Relaxed point defects in VNb4SiSn2 (I4/mcm)

Each is one defect in a periodic cell, named by the atoms that it adds and removes. Nearby atoms may have rearranged, and its site needn't be the most stable one. Unless it was free, the lattice is the bulk crystal's, which may come from another functional.

One interstitial He atom (HeNb8Si2Sn4V2), relaxed in PBE with the lattice free:
17
Lattice="-0.0149 -0.0147 -5.1502 -5.3637 5.3198 -7.7245 5.3274 5.3273 7.7547" pbc="T T T"
Si -5.295 5.285 -11.522
Si -5.299 5.304 -8.947
Nb -3.064 4.533 -7.602
He -1.931 1.951 -6.372
Nb -3.086 6.144 -5.095
Nb -0.812 8.419 -5.044
Sn -1.683 3.737 -4.939
V 0.059 5.343 -3.663
Nb -0.661 2.248 -2.638
Sn 1.765 3.582 -2.495
Sn -1.716 7.064 -2.494
Nb 0.799 8.397 -2.538
V 0.005 5.288 -1.327
Sn 1.611 7.031 -0.05
Nb 0.819 2.227 0.071
Nb 3.135 4.543 0.089
Nb 3.113 6.023 2.797
